Relaxed surfaces of Ba3ZnB5PO14 (Pmn21)

Miller indices refer to the conventional cell with roughly a = 10.5 Å, b = 7.2 Å, c = 8.3 Å. A slab's termination, or an adsorbate's site, needn't be the most stable one. Unless it was free, the lattice is the bulk crystal's, which may come from another functional.

A (111) slab (30 B, 18 Ba, 84 O, 6 P and 6 Zn atoms), relaxed in r2SCAN+rVV10 with the first 59 atoms held:
144
Lattice="10.7866 0 0 4.5971 11.6328 0 0 0 30.5013" pbc="T T F"
O 3.696 8.334 12.247
O 8.053 4.657 12.454
O 4.852 10.417 12.564
O 12.272 10.709 12.64
O 5.546 0.366 12.926
B 9.447 4.765 12.917
O 10.305 7.514 12.962
O 10.029 3.424 13.121
O 13.032 6.073 13.139
Zn 3.372 0.026 13.586
P 6.895 0.028 13.581
O 8.548 9.794 13.708
O 7.675 1.346 13.812
Ba 5.506 3.046 13.818
B 7.672 8.779 13.782
O 6.288 8.897 13.787
O 4.671 5.677 13.905
O 8.053 7.451 13.896
B 5.415 10.083 13.883
O 11.042 1.578 14.006
O 9.51 5.561 14.13
B 9.447 7.011 14.076
P 3.174 5.511 14.227
B 10.282 2.705 14.281
O 2.894 3.995 14.379
Ba 12.595 8.542 14.44
O 6.129 11.226 14.424
O 4.335 9.668 14.827
O 11.354 10.957 14.945
B 0.818 0.696 15.042
O 3.951 1.006 15.175
O 10.029 7.622 15.287
O 9.886 3.043 15.519
O 2.894 6.265 15.551
O 6.922 4.749 15.703
B 14.684 10.494 15.842
O 10.524 0.167 15.927
Zn 8.848 4.663 15.87
O 1.691 1.462 15.952
B 3.075 1.534 16.046
Ba 5.506 7.273 15.999
Ba 9.41 10.187 16.437
B 10.282 7.093 16.545
Ba 7.998 1.136 16.621
O 5.708 2.936 16.602
B 6.161 4.235 16.699
Ba 12.235 4.227 16.716
O 13.688 10.073 16.658
O 9.886 5.888 16.987
O 3.456 2.211 17.195
O 11.042 7.971 17.305
O 7.675 8.263 17.381
B 4.85 2.319 17.658
O 5.708 5.068 17.702
O 5.546 9.553 17.666
O 5.432 0.978 17.861
O 8.435 3.627 17.879
P 6.895 9.215 18.321
Zn 14.158 9.212 18.326
O 1.914 1.673 8.094
O 10.688 3.33 8.158
O 6.902 8.862 8.402
P 1.145 2.692 8.855
O 12.869 10 8.924
Zn 9.099 2.501 8.972
B 12.512 11.318 9.024
O 8.815 0.679 9.092
Ba 10.047 5.878 9.117
O 9.302 8.339 9.111
O 11.127 11.465 9.169
O 4.515 3.761 9.286
O 2.046 3.966 9.287
P 7.791 8.176 9.416
O 3.233 7.986 9.454
Ba 6.348 11.046 9.55
B 5.771 0.884 9.602
O 7.555 6.658 9.622
B 13.84 9.272 9.587
O 6.217 2.14 9.669
B 3.398 4.391 9.717
O 4.525 0.504 10.128
O 11.37 2.09 10.179
B 5.395 3.184 10.277
O 8.61 3.671 10.346
O 14.607 10.056 10.541
O 3.388 5.283 10.71
O 7.52 8.886 10.808
O 11.498 7.209 10.969
O 6.29 4.057 11.073
Zn 13.455 7.043 11.054
B 3.971 1.301 11.153
B 7.676 4.092 11.228
Ba 10.081 9.653 11.216
O 4.459 2.569 11.329
Ba 9.505 0.948 11.806
Ba 6 6.743 11.785
B 4.106 9.523 11.812
O 2.921 0.834 11.856
O 10.321 5.377 11.871
B 10.766 6.68 11.976
Ba 1.74 3.538 12.086
Ba 0.912 0.561 18.544
O 3.419 4.993 18.529
B 3.079 6.338 18.479
O 12.49 6.472 18.509
O 3.968 7.344 18.468
O 10.88 3.209 18.637
B 11.623 7.661 18.635
O 7.673 10.534 18.562
O 4.879 3.12 18.848
B 4.814 4.569 18.794
O 11.082 10.829 18.808
P 9.366 3.09 18.959
B 5.673 0.289 19.06
O 9.082 1.585 19.185
O 12.354 8.819 19.153
Ba 7.985 6.149 19.335
O 10.605 7.226 19.612
O 6.729 8.532 19.69
B 11.665 9.929 19.833
O 14.801 10.22 19.842
O 5.237 5.158 20.041
O 5.177 0.603 20.278
O 9.127 3.896 20.259
Zn 4.406 2.368 20.632
B 10.091 8.101 20.579
Ba 11.704 4.691 20.659
O 10.624 9.379 20.694
O 12.585 10.718 20.709
B 13.944 10.725 20.752
O 2.496 2.527 20.983
B 5.885 4.678 21.241
Ba 4.942 7.673 21.204
O 9.034 7.742 21.292
Ba 8.18 10.238 21.321
O 1.457 0.45 21.488
B 1.389 1.882 21.518
O 5.835 3.336 21.553
Ba 8.179 1.891 21.679
O 11.071 2.525 21.898
O 6.479 5.678 21.896
B 5.15 11.087 21.948
O 14.539 11.368 21.857
O 5.641 9.929 22.345

A (111) slab (50 B, 30 Ba, 140 O, 10 P and 10 Zn atoms), relaxed in r2SCAN+rVV10 with the first 96 atoms held:
240
Lattice="10.7866 0 0 4.5971 11.6328 0 0 0 39.982" pbc="T T F"
O 10.029 7.622 15.287
O 9.886 3.043 15.519
O 2.894 6.265 15.551
O 6.922 4.749 15.703
B 14.684 10.494 15.842
O 10.524 0.167 15.927
Zn 8.848 4.663 15.87
O 1.691 1.462 15.952
B 3.075 1.534 16.046
Ba 5.506 7.273 15.999
Ba 9.41 10.187 16.437
B 10.282 7.093 16.545
Ba 7.998 1.136 16.621
O 5.708 2.936 16.602
B 6.161 4.235 16.699
Ba 12.235 4.227 16.716
O 13.688 10.073 16.658
O 9.886 5.888 16.987
O 3.456 2.211 17.195
O 11.042 7.971 17.305
O 7.675 8.263 17.381
B 4.85 2.319 17.658
O 5.708 5.068 17.702
O 5.546 9.553 17.666
O 5.432 0.978 17.861
O 8.435 3.627 17.879
P 6.895 9.215 18.321
Zn 14.158 9.212 18.326
O 3.951 7.348 18.448
B 3.075 6.333 18.522
O 12.478 6.451 18.527
Ba 0.908 0.6 18.559
O 10.861 3.231 18.645
O 3.456 5.005 18.636
B 11.605 7.637 18.623
O 7.675 10.533 18.552
O 11.042 10.764 18.746
B 4.85 4.565 18.816
O 4.912 3.115 18.87
B 5.685 0.259 19.022
P 9.363 3.065 18.967
O 9.083 1.549 19.12
Ba 7.998 6.096 19.18
O 12.319 8.78 19.164
O 10.524 7.222 19.567
O 6.757 8.511 19.685
B 11.605 9.883 19.782
O 14.738 10.193 19.916
O 5.432 5.176 20.027
O 5.289 0.597 20.259
O 9.083 3.819 20.291
O 2.325 2.303 20.444
Zn 4.251 2.217 20.611
B 10.087 8.048 20.582
Ba 11.695 4.827 20.74
O 10.524 9.354 20.667
O 12.478 10.649 20.693
B 13.862 10.721 20.786
Ba 4.813 7.741 21.178
O 1.111 0.49 21.342
B 5.685 4.647 21.286
B 1.564 1.789 21.439
O 9.091 7.627 21.398
Ba 7.998 10.322 21.361
Ba 7.638 1.781 21.457
O 5.289 3.442 21.727
O 14.243 11.398 21.935
O 6.444 5.525 22.045
O 3.078 5.817 22.121
O 1.111 2.622 22.442
O 11.736 7.107 22.407
B 4.85 11.506 22.398
O 3.838 1.181 22.619
O 5.432 10.165 22.601
Zn 9.561 6.766 23.066
P 13.084 6.769 23.062
O 10.141 4.902 23.188
B 9.265 3.887 23.262
O 7.881 4.005 23.267
O 13.864 8.087 23.293
Ba 11.695 9.787 23.299
O 6.264 0.785 23.385
O 9.646 2.559 23.377
B 7.008 5.191 23.363
O 6.444 8.318 23.486
O 0.315 0.669 23.611
B 11.039 2.119 23.557
P 4.766 0.619 23.708
B 5.685 9.446 23.762
Ba 3.401 3.65 23.92
O 7.722 6.334 23.905
O 9.083 10.736 23.86
O 5.927 4.776 24.308
O 12.947 6.065 24.426
B 7.008 7.437 24.522
O 10.141 7.747 24.656
O 1.906 1.667 8.139
O 10.657 3.289 8.154
O 6.921 8.883 8.391
Zn 9.05 2.466 8.933
P 1.111 2.682 8.878
O 12.835 9.963 8.941
B 12.491 11.286 9.025
O 8.803 0.641 9.084
Ba 10.053 5.858 9.102
O 9.321 8.338 9.095
O 11.107 11.448 9.161
O 4.43 3.73 9.257
O 1.978 3.981 9.303
P 7.811 8.182 9.395
O 3.195 7.941 9.466
B 5.744 0.868 9.579
O 6.169 2.132 9.609
O 7.561 6.665 9.584
B 13.808 9.229 9.597
Ba 6.331 11.039 9.575
B 3.336 4.373 9.724
O 4.51 0.482 10.128
O 11.343 2.092 10.208
B 5.343 3.172 10.226
O 8.561 3.702 10.24
O 14.583 10.007 10.543
O 3.362 5.25 10.732
O 7.54 8.877 10.796
O 6.24 4.073 10.976
O 11.467 7.19 10.991
B 3.962 1.289 11.149
B 7.623 4.103 11.12
Zn 13.416 7.001 11.074
Ba 10.093 9.641 11.208
O 4.45 2.556 11.316
Ba 5.963 6.766 11.706
Ba 9.512 0.928 11.803
B 4.064 9.49 11.825
O 2.914 0.822 11.856
O 10.275 5.358 11.871
B 10.725 6.658 11.989
Ba 1.727 3.497 12.158
O 3.645 8.3 12.267
O 7.985 4.652 12.355
O 4.815 10.395 12.559
O 12.292 10.718 12.617
O 5.558 0.374 12.916
B 9.363 4.758 12.883
O 10.276 7.491 12.983
O 9.913 3.391 13.116
O 12.997 6.022 13.169
Zn 3.398 0.013 13.576
P 6.903 0.024 13.563
O 8.543 9.79 13.745
O 7.703 1.337 13.794
Ba 5.616 3.138 13.776
O 4.679 5.751 13.843
B 7.657 8.78 13.782
O 6.274 8.907 13.766
O 8.025 7.453 13.908
B 5.41 10.077 13.879
O 11.041 1.602 14.005
O 9.425 5.542 14.109
B 9.405 7.005 14.083
P 3.207 5.524 14.229
B 10.233 2.703 14.279
O 3.002 3.997 14.432
Ba 12.583 8.526 14.426
O 6.115 11.241 14.395
O 4.334 9.67 14.828
O 11.364 10.954 14.927
B 0.821 0.696 15.047
O 3.943 1.007 15.168
O 11.627 2.733 24.777
O 4.488 1.383 25.023
O 5.266 9.784 24.989
B 5.482 5.606 25.31
O 5.925 6.909 25.411
O 7.87 8.198 25.422
Zn 15.016 11.411 25.386
O 13.082 11.534 25.366
Ba 7.147 2.332 25.499
B 9.254 8.248 25.529
Ba 11.038 5.309 25.96
B 1.073 2.22 26.053
O 4.475 5.19 26.115
Ba 7.571 10.982 26.075
Ba 3.377 7.856 26.161
O 11.838 9.705 26.173
B 12.34 10.982 26.369
O 0.725 0.991 26.465
O 9.604 8.862 26.708
O 9.312 3.369 26.849
O 1.762 3.125 26.854
O 7.184 4.668 27.069
B 10.982 9.025 27.195
O 14.737 10.321 27.322
O 11.621 7.722 27.428
O 7.368 0.117 27.462
Zn 4.978 4.286 27.743
O 4.967 0.077 27.833
B 4.656 1.43 27.835
P 8.505 4.31 27.768
O 3.291 1.596 27.896
O 5.57 2.419 27.85
O 9.286 5.621 28.049
Ba 7.159 7.293 27.997
B 2.44 2.772 28.13
O 6.391 9.911 28.087
O 12.688 5.927 28.315
P 4.877 9.809 28.418
O 10.926 9.807 28.392
B 10.856 11.249 28.367
O 3.193 3.92 28.629
B 11.872 7.009 28.606
O 4.577 8.31 28.666
Ba 9.71 1.266 28.819
O 8.313 3.607 29.122
O 1.498 2.302 29.165
B 2.51 5.027 29.326
O 5.636 5.278 29.28
O 6.337 0.112 29.731
O 4.654 10.635 29.703
O 11.384 7.294 29.83
B 11.751 3.193 30.11
Ba 7.29 11.371 30.079
O 12.274 4.473 30.204
O 3.439 5.817 30.173
B 4.796 5.802 30.198
Zn 10.641 9.062 30.211
Ba 6.488 2.769 30.569
O 8.747 9.223 30.591
B 12.013 11.384 30.64
O 10.679 2.844 30.806
Ba 9.789 5.295 30.805
O 8.18 0.788 30.999
O 7.698 7.146 31.041
O 12.12 10.067 31.017
B 7.619 8.576 31.063
Ba 3.735 8.66 31.173
O 5.395 6.437 31.304
B 6.782 6.14 31.433
O 6.498 9.226 31.382
O 7.249 4.963 31.801
